Relaxed structures: AlAs0.125P0.875/Al0.1875Ga0.8125As on GaAs0.75P0.25(001)

Each layer is strained to the substrate's lattice, and an alloy is one quasirandom cell.

Bulk AlAs0.125P0.875, strained in its (001) plane (AlAs0.125P0.875), relaxed in r2SCAN+rVV10:
{"group": "C2", "cell": {"a": 11.194, "b": 11.194, "c": 10.752, "beta": 90.0}, "sites": [["Al", "2a", 0, 0.2553, 0], ["Al", "2a", 0, 0.7496, 0], ["Al", "2b", 0, 0.25, 0.5], ["Al", "2b", 0, 0.7492, 0.5], ["Al", "4c", 0.0002, 0.5006, 0.7489], ["Al", "4c", 0.0027, 0.9974, 0.7466], ["Al", "4c", 0.2471, 0.7522, 0.7457], ["Al", "4c", 0.2472, 0.4975, 0.0032], ["Al", "4c", 0.2496, 0.5004, 0.5009], ["Al", "4c", 0.2498, 0.7498, 0.2502], ["As", "4c", 0.1259, 0.1249, 0.1261], ["P", "4c", 0.1241, 0.625, 0.1261], ["P", "4c", 0.1241, 0.625, 0.6239], ["P", "4c", 0.1249, 0.3759, 0.3762], ["P", "4c", 0.125, 0.8741, 0.8741], ["P", "4c", 0.125, 0.8741, 0.3761], ["P", "4c", 0.1251, 0.376, 0.8736], ["P", "4c", 0.1259, 0.125, 0.6238]]}

A superlattice of the two layers (28 Al, 28 As, 20 Ga and 20 P atoms), relaxed in r2SCAN:
96
Lattice="7.9154 0 0 0 7.9154 0 0 0 33.2383" pbc="T T T"
Al 4.003 0 0.65
Al 7.871 7.905 0.632
Al 3.961 3.958 0.689
Al 7.912 3.969 0.671
P 1.97 3.968 2.014
P 5.946 3.967 2.017
As 1.971 7.906 2.011
P 5.946 7.906 2.019
Al 5.98 1.981 3.336
Al 1.935 2.02 3.367
Al 1.976 5.897 3.405
Al 5.941 5.933 3.373
As 3.965 1.984 4.719
P 7.908 1.985 4.727
P 3.965 5.93 4.721
P 7.909 5.93 4.725
Al 3.963 3.997 6.096
Al 7.91 3.96 6.065
Al 0 7.912 6.056
Al 3.957 7.874 6.087
P 1.972 3.964 7.406
P 5.943 3.964 7.405
P 1.972 7.909 7.405
P 5.943 7.909 7.404
Al 1.979 1.978 8.734
Al 5.936 1.984 8.725
Al 1.973 5.937 8.743
Al 5.942 5.931 8.733
P 3.964 1.985 10.062
P 7.909 1.986 10.062
P 3.964 5.93 10.064
P 7.909 5.93 10.061
Al 3.999 0.001 11.381
Al 3.96 3.957 11.411
Al 7.912 3.964 11.402
Al 7.875 7.909 11.371
P 1.973 3.967 12.74
P 5.942 3.965 12.742
As 1.973 7.908 12.749
P 5.944 7.908 12.748
Al 1.932 2.025 14.096
Al 5.981 1.984 14.059
Al 1.977 5.892 14.134
Al 5.938 5.931 14.097
As 3.966 1.987 15.443
P 7.905 1.989 15.45
P 3.966 5.928 15.444
P 7.906 5.927 15.444
Ga 3.969 4 16.827
Ga 7.904 3.962 16.795
Al -0.001 7.911 16.771
Ga 3.958 7.873 16.813
As 1.972 3.967 18.224
As 5.943 3.967 18.244
As 1.967 7.906 18.217
As 5.948 7.906 18.22
Ga 1.981 1.977 19.636
Ga 5.934 1.973 19.643
Ga 1.971 5.938 19.655
Ga 5.944 5.942 19.663
As 0.002 1.977 21.069
As 3.956 1.978 21.07
As 0.002 5.939 21.091
As 3.956 5.937 21.075
Al 0.001 0.005 22.499
Ga 3.956 0.001 22.502
Al 0 3.953 22.496
Ga 3.957 3.956 22.499
As 1.977 0.002 23.925
As 5.938 0.002 23.925
As 1.978 3.956 23.923
As 5.937 3.956 23.923
Ga 1.983 5.936 25.348
Ga 5.932 5.935 25.35
Ga 1.983 1.98 25.35
Ga 5.932 1.98 25.352
As 0.002 1.975 26.774
As 3.956 1.977 26.778
As 0.002 5.94 26.773
As 3.956 5.938 26.778
Al 0 0 28.202
Ga 3.958 0.001 28.208
Ga 0.004 3.957 28.193
Ga 3.954 3.957 28.197
As 1.977 0.002 29.63
As 5.938 0.002 29.628
As 1.98 3.956 29.628
As 5.936 3.956 29.607
Ga 5.935 1.991 31.044
Ga 5.93 5.925 31.037
Ga 1.981 1.979 31.06
Ga 1.986 5.936 31.053
As 3.967 1.99 32.484
As 7.907 1.989 32.48
As 3.967 5.926 32.482
As 7.907 5.927 32.459
